Relaxed structures from a DFT study of an N vacancy near the interface of SiO2 on Si3N4

They can include metastable forms and reference structures, such as a clean host or a free molecule. Learned potentials proposed many of the starting structures, and made any amorphous part.

A periodic cell (H22N161O150Si194, charge +2, net moment 1 μB), relaxed in HSE06:
527
Lattice="11.3 11.3 0 -11.3 11.3 0 0.0291 0.0511 25.4063" pbc="T T T"
O -5.011 10.133 0.148
O 6.29 10.154 0.137
Si -4.432 8.618 0.247
Si 6.849 8.632 0.208
N 1.778 6.459 0.348
Si -8.09 9.717 0.317
Si 3.2 9.734 0.302
O -0.801 10.581 0.321
O -2.31 17.186 0.333
N 1.787 17.773 0.333
O -2.304 5.894 0.371
N -0.587 7.86 0.439
O 10.468 10.579 0.368
N -0.592 19.169 0.424
Si -1.682 2.238 0.745
Si -1.67 13.538 0.678
O 4.991 5.918 0.764
N -7.115 8.353 0.82
N 4.179 8.365 0.778
O 5.005 17.209 0.799
N 1.671 9.257 0.885
O -0.228 14.246 0.943
N 1.665 20.566 0.886
O -0.231 2.929 0.983
Si -5.196 16.075 1.044
Si 1.139 2.01 1.083
N -7.538 11.129 1.11
N 3.769 11.14 1.101
Si 1.148 13.328 1.063
Si 6.135 16.083 1.095
N -3.014 3.079 1.342
Si 3.462 3.819 1.325
Si -5.806 10.893 1.292
Si 5.499 10.903 1.294
N -3.018 14.374 1.257
Si 3.483 15.13 1.329
Si -1.298 6.605 1.413
Si -1.298 17.897 1.361
N -5.05 12.323 1.62
N 6.266 12.316 1.666
O -8.756 13.831 1.694
O 2.546 13.852 1.693
N -6.227 14.8 1.713
N 5.087 14.801 1.738
N -4.674 7.955 1.833
N 6.605 7.963 1.794
N -2.04 12.166 1.831
Si -0.682 11.119 1.875
Si 10.614 11.117 1.918
N 9.264 12.166 1.914
N -0.114 5.485 2.015
Si 1.499 6.115 1.965
N -0.096 16.817 1.984
Si 1.53 17.438 1.953
Si -3.539 12.881 2.053
Si 7.766 12.886 2.133
N 0.664 12.187 2.217
N 0.67 0.871 2.255
N 2.703 4.955 2.337
Si 5.003 8.398 2.331
N 2.719 16.272 2.333
Si -6.269 8.403 2.377
N -4.21 16.557 2.394
N -4.191 5.271 2.452
Si 1.287 9.179 2.575
Si 1.307 20.488 2.582
Si -5.791 13.447 2.717
Si 5.505 13.448 2.746
N -6.102 10.041 2.813
N 5.185 10.026 2.804
Si -3.274 15.174 2.761
N -2.192 18.375 2.838
Si -3.277 3.881 2.85
N -2.15 7.1 2.904
H -1.044 9.055 2.942
N -0.329 9.769 2.855
Si -7.549 11.004 2.9
Si 3.741 11.005 2.89
Si -3.946 18.194 2.877
H -1.011 20.313 2.876
N -0.322 21.058 2.899
Si -3.903 6.916 2.955
N 1.444 7.526 3.08
N 1.477 18.84 3.066
H 3.569 6.855 3.357
N -4.227 13.839 3.395
Si -0.319 15.912 3.419
Si -0.337 4.589 3.469
N -8.919 10.161 3.547
N 2.363 10.174 3.514
N 7.053 13.838 3.458
H 3.647 18.15 3.474
N 4.366 7.419 3.603
N 4.291 12.547 3.648
N -7.002 12.556 3.64
N -6.894 7.476 3.697
N 0.871 14.73 3.731
N -1.809 15.142 3.683
N 0.871 3.404 3.75
N -1.815 3.812 3.781
Si 2.368 4.225 3.842
Si 0.688 13.001 3.82
Si 2.375 15.538 3.835
Si 0.728 1.678 3.863
H -1.625 13.001 3.96
H -1.566 1.71 4.226
Si -1.691 17.964 4.44
Si -1.65 6.706 4.537
N 6.758 7.309 4.537
N -0.85 12.601 4.457
N -0.749 1.255 4.604
N -4.463 7.368 4.584
N -0.164 17.322 4.624
N 2.401 5.652 4.731
N -0.159 5.957 4.657
Si 1.307 6.886 4.717
N 2.391 16.957 4.729
Si 1.34 18.224 4.704
N -9.341 12.395 4.948
N 1.932 12.446 4.9
N 3.391 3.494 4.999
N 3.429 14.825 4.98
N -2.855 5.545 5.135
Si 5.145 7.119 5.086
Si -9.382 10.672 5.145
Si 1.849 10.721 5.082
Si -7.777 13.137 5.116
Si 3.5 13.162 5.102
N -2.84 16.782 5.11
Si -6.042 7.2 5.157
H -3.889 13.717 5.201
H 7.41 13.774 5.229
Si -2.233 15.232 5.409
Si -2.261 4.017 5.499
N 0.295 10.415 5.675
N -2.178 19.119 5.658
N -2.03 7.777 5.85
Si 10.382 11.473 5.848
Si -1.032 11.621 5.785
Si -3.596 18.019 5.849
N 0.377 21.579 5.821
Si -3.508 6.844 5.932
N -3.231 13.967 5.947
Si 3.309 16.287 5.943
Si 3.252 4.942 5.97
N 4.826 5.605 6.003
Si 8.43 9.226 6.044
N 8.78 10.83 6.019
N 8.054 14.022 5.992
N 4.865 16.966 6.026
N 1.784 7.664 6.212
N 2.999 10.135 6.244
N 1.895 19.01 6.182
N -8.198 10.152 6.292
N -2.384 10.689 6.284
H -0.394 16.215 6.273
N 4.932 8.216 6.441
H -5.708 10.666 6.435
H 5.467 10.678 6.366
H -0.529 5.034 6.521
N -6.203 8.278 6.548
N -1.065 15.52 6.578
N -7.094 12.837 6.685
N 4.138 12.842 6.695
N -1.178 4.295 6.761
Si -7.899 8.524 6.787
Si 3.253 8.502 6.756
Si -1.998 9.088 6.891
Si -6.968 11.145 6.993
Si 4.21 11.131 6.952
N 7.352 9.296 7.335
N -0.564 12.171 7.314
N -4.356 17.863 7.339
N 2.207 5.121 7.372
N -4.293 6.556 7.408
Si 0.351 10.651 7.379
Si -5.541 16.542 7.411
N 2.286 16.48 7.359
Si 5.787 16.585 7.443
N 10.648 11.819 7.503
Si -3.808 13.796 7.548
Si 7.927 10.94 7.629
Si 7.461 13.805 7.571
N -5.22 14.843 7.645
Si 0.51 21.741 7.553
Si 1.784 6.756 7.744
Si 6.16 8.116 7.705
N 6.056 14.854 7.676
Si 1.868 18.112 7.699
N -3.585 9.166 7.758
Si -3.302 10.902 7.767
Si -4.951 8.144 7.859
N -4.478 12.191 7.935
N 6.771 12.186 7.891
N -0.535 9.292 7.954
N 1.633 11.524 8.136
Si -6.612 13.849 8.086
Si 4.671 13.853 8.091
N -9.625 11.553 8.204
Si -1.008 15.107 8.2
N 0.535 3.041 8.339
Si -1.085 3.717 8.338
N 3.136 7.666 8.296
N 0.616 14.472 8.286
N 3.194 19.002 8.309
Si 0.54 12.808 8.408
Si 0.447 1.381 8.526
N -2.351 14.055 8.501
N -2.387 2.602 8.558
Si 1.911 4.001 8.633
Si 1.98 15.389 8.63
N 4.205 10.822 8.672
N -7.024 10.903 8.72
N 4.886 5.537 8.827
N 8.987 11.008 8.938
N -8.028 14.394 8.868
N 3.291 14.423 8.909
N 4.908 16.868 8.864
N 0.616 18.397 8.878
N 0.56 6.942 8.958
N -2.398 11.189 9.195
Si 5.645 11.652 9.173
Si 0.243 8.607 9.3
Si -5.587 11.722 9.264
Si 0.565 20.091 9.26
Si -6.983 7.047 9.45
Si 4.283 7.016 9.402
N 5.635 8.143 9.371
Si 2.588 10.981 9.425
N -5.664 8.176 9.471
Si -8.608 11.068 9.478
N -1.03 16.254 9.483
Si 9.255 12.563 9.635
Si -1.878 12.794 9.581
H -6.034 16.29 9.59
H 5.283 16.31 9.622
N -1.07 4.794 9.671
N 5.094 13.127 9.712
N -6.185 13.204 9.727
N 1.707 9.551 9.846
H -1.934 16.38 9.913
N -9.322 9.597 9.995
N -0.2 12.595 9.965
N -0.339 1.13 10.051
H -1.967 4.971 10.098
N 1.725 16.219 10.13
Si 0.281 17.144 10.118
N 1.707 4.812 10.16
Si 0.25 5.73 10.228
N 6.535 10.637 10.193
N -4.796 10.683 10.313
Si 3.574 13.609 10.431
Si -7.719 13.652 10.422
Si 5.995 9.104 10.747
Si -3.209 11.207 10.693
N 2.417 12.312 10.657
N -8.906 12.383 10.693
H -2.395 18.532 10.794
N -0.252 20.14 10.803
N -0.375 8.704 10.896
Si -5.391 9.171 10.85
N 3.885 6.52 10.999
N -2.837 12.909 10.979
N 8.255 12.882 11.006
N 3.868 17.833 11.042
H -2.457 7.038 11.065
Si 2.941 5.048 11.333
Si 2.934 16.361 11.344
Si 0.655 0.895 11.404
Si 1.193 9.243 11.447
Si 7.31 11.486 11.44
Si 0.655 12.192 11.366
Si 1.298 20.599 11.515
Si -1.227 18.97 11.558
N -7.617 14.815 11.713
N 3.671 14.804 11.724
Si -1.29 7.561 11.79
O 7.242 8.763 11.802
N 4.635 9.181 11.828
N -0.107 17.679 11.768
N -0.076 6.292 11.857
O -4.199 8.779 11.917
N -6.777 9.199 11.929
N 0.964 10.707 12.248
Si -7.484 7.672 12.331
Si 3.832 7.686 12.264
N -10.343 10.739 12.321
N -2.557 10.803 12.251
N 8.729 10.923 12.328
N 2.115 8.081 12.38
Si -2.195 12.521 12.497
Si 9.158 12.614 12.483
N 2.091 19.372 12.451
N -0.466 1.722 12.588
N -0.484 12.942 12.589
N 6.111 11.419 12.726
O 2.289 5.471 12.767
O 2.201 16.751 12.759
Si 1.223 6.677 12.929
Si 8.136 9.53 12.95
O -5.678 16.029 12.934
O 5.596 16.099 12.918
Si 1.171 17.982 12.913
Si -3.821 9.968 13.009
N -5.176 11.086 13.039
Si 4.771 10.357 13.129
N -1.814 19.609 13.159
N -1.654 8.196 13.333
Si -6.644 10.263 13.33
Si -6.772 14.842 13.262
Si 4.519 14.911 13.291
O 3.356 11.106 13.376
H -1.085 9.01 13.537
O -8.005 11.131 13.532
O 8.091 13.182 13.6
O -5.903 13.542 13.592
H -1.043 20.133 13.582
N 4.734 7.101 13.69
Si 1.794 10.795 13.726
O -3.254 13.004 13.656
N -6.61 7.088 13.756
Si -9.569 10.816 13.831
O 5.44 13.689 13.774
Si -5.258 6.002 13.911
O -3.812 6.784 13.888
Si 6.595 12.606 13.912
Si -5.292 17.244 13.908
O -3.782 17.958 13.866
Si -4.769 12.475 13.956
Si 0.155 13.227 14.128
Si 0.149 1.991 14.151
O 1.189 3.203 14.248
O 1.103 14.516 14.296
O 0.938 6.958 14.506
Si -2.856 7.969 14.529
O 1.12 11.994 14.52
O 0.752 18.287 14.464
O 3.618 3.768 14.624
N 7.694 9.354 14.608
O -10.324 11.98 14.605
O 3.553 15.111 14.613
Si -2.879 19.099 14.578
N -3.7 9.467 14.655
O 1.537 9.526 14.662
N 5.042 9.644 14.702
O 1.452 20.808 14.707
N -6.419 9.575 14.912
Si 4.627 8.039 15.133
O -1.038 2.197 15.198
Si -6.768 7.949 15.245
O -1.039 13.326 15.188
O -5.083 5.194 15.311
O 6.607 11.811 15.316
O -5.133 16.495 15.338
Si 1.614 8.12 15.434
Si 1.512 19.378 15.443
Si 2.272 3.353 15.463
Si 6.431 10.207 15.533
O -4.871 11.861 15.468
Si 2.235 14.654 15.466
Si -4.977 10.223 15.639
O 3.169 7.822 15.754
O 3.032 18.964 15.751
O -1.994 18.963 15.88
O -2.161 7.779 15.967
O 5.724 7.491 16.234
O -5.685 7.412 16.346
O -8.867 13.224 16.266
O 2.416 13.233 16.284
O 1.591 4.437 16.505
O 1.612 15.748 16.526
Si -4.962 5.988 16.713
Si -4.965 17.337 16.705
Si -1.022 2.018 16.801
O -0.781 5.809 16.837
Si -1.022 13.229 16.793
O 0.915 8.258 16.868
O -0.775 17.035 16.87
O 0.839 19.558 16.887
O 6.219 10.02 17.137
O 0.107 0.967 17.25
Si -1.988 6.802 17.24
O -5.107 9.998 17.246
O -2.523 12.864 17.183
O 8.784 12.896 17.16
O -3.469 6.122 17.325
O 0.115 12.195 17.26
O -3.455 17.485 17.278
Si -1.934 18.066 17.25
Si 0.247 4.709 17.425
Si -9.588 12.221 17.384
Si 1.72 12.199 17.391
Si 0.266 15.941 17.442
O -0.644 3.381 17.533
O -9.309 10.595 17.491
O 2.021 10.58 17.504
O -0.609 14.605 17.487
O 5.484 16.429 17.735
O -5.799 16.52 17.774
Si 1.256 9.261 18.11
Si 1.248 20.569 18.109
O -6.615 14.148 18.368
O 4.707 14.102 18.386
Si 5.879 10.786 18.548
Si 8.004 13.115 18.546
Si -5.442 10.804 18.621
Si -3.313 13.126 18.556
O -4.013 14.592 18.56
O 7.298 14.569 18.596
O -1.596 18.828 18.639
O -1.631 7.516 18.659
O -0.186 9.687 18.718
O -6.896 11.503 18.742
O 4.427 11.477 18.706
O -4.452 12.043 18.72
O 6.88 12.01 18.659
O -9.019 12.894 18.741
Si 5.821 15.224 18.739
Si -5.487 15.254 18.73
O -0.177 21.013 18.743
O 2.292 12.864 18.753
O 0.59 5.132 18.928
O 0.582 16.372 18.942
Si 3.862 12.941 19.133
Si -7.45 12.978 19.128
O 2.106 8.4 19.212
O 2.112 19.701 19.196
Si -1.309 8.851 19.54
Si -1.289 20.157 19.549
O -2.248 12.838 19.725
O 9.069 12.809 19.708
O -2.727 9.583 19.774
O 8.586 9.57 19.755
O 6.072 9.825 19.843
O -5.253 9.861 19.928
O 3.825 6.554 20.219
O -5.556 15.93 20.184
O 5.759 15.941 20.174
O 3.843 17.863 20.224
Si 0.737 4.979 20.527
Si 2.503 7.47 20.498
Si 0.759 16.262 20.537
Si 2.516 18.772 20.487
O 1.838 3.813 20.736
O -7.362 13.427 20.673
O 3.953 13.393 20.68
O 1.864 15.103 20.747
Si 7.376 9.836 20.814
Si -3.92 9.843 20.855
O 1.328 17.74 20.937
O 1.315 6.444 20.961
O -0.686 8.75 21.046
Si 4.827 5.605 21.088
Si 4.85 16.911 21.088
O -0.681 20.052 21.059
Si -2.329 12.292 21.247
Si 8.966 12.29 21.237
O -0.646 4.539 21.307
O -0.629 15.839 21.314
Si 3.129 3.238 21.52
O -3.628 11.324 21.495
O 7.66 11.318 21.456
Si 3.162 14.525 21.519
O -1.061 11.36 21.602
O 10.233 11.362 21.607
O 2.883 8.46 21.734
O 2.878 19.765 21.725
O 3.992 4.533 21.975
O -5.504 6.535 21.988
O 5.778 6.534 21.974
O -4.029 8.707 22.007
O 7.256 8.706 21.97
O 8.95 13.699 22.036
O 4.021 15.825 21.966
Si -0.466 9.957 22.134
O -2.332 13.697 22.054
Si -0.456 21.269 22.141
O -10.18 10.275 22.374
O 1.109 10.264 22.369
Si -1.267 3.539 22.466
Si -1.248 14.836 22.467
Si 6.803 7.404 22.848
O -8.654 13.745 22.819
O 2.68 13.744 22.823
Si -4.485 7.401 22.878
O -0.033 2.661 23.01
Si -9.113 9.215 22.966
Si 2.178 9.213 22.967
O -0.006 13.97 23.008
O -3.213 6.476 23.287
O -3.225 17.78 23.257
O -1.175 9.455 23.495
O -1.166 20.786 23.507
Si 1.39 2.919 23.686
O -1.98 4.312 23.702
Si 1.42 14.228 23.678
O -1.975 15.619 23.687
O 1.462 15.908 23.741
O 1.433 4.598 23.756
O 1.273 8.151 23.801
O 1.267 19.459 23.792
O 3.651 6.531 23.998
O 3.681 17.837 24.014
O -8.087 9.826 24.075
O 3.201 9.85 24.064
Si -2.974 5.351 24.441
N -5.186 7.778 24.399
N 6.096 7.792 24.364
Si -2.987 16.649 24.404
Si 2.519 5.49 24.579
Si 2.542 16.797 24.576
H -1.747 13.089 24.718
H 9.517 13.086 24.787
O 1.481 1.877 24.928
O 1.509 13.187 24.917
O -4.374 4.742 25.036
O -4.395 16.048 24.99
Si -6.589 7.152 25.141
Si 4.692 7.158 25.104
Si -1.344 9.26 25.084
Si -1.356 20.572 25.088
O 3.335 4.226 25.187
O 3.352 15.532 25.19
O 8.425 8.88 25.337
Si 1.067 7.983 25.387
O -2.862 8.891 25.364
Si 1.067 19.292 25.378
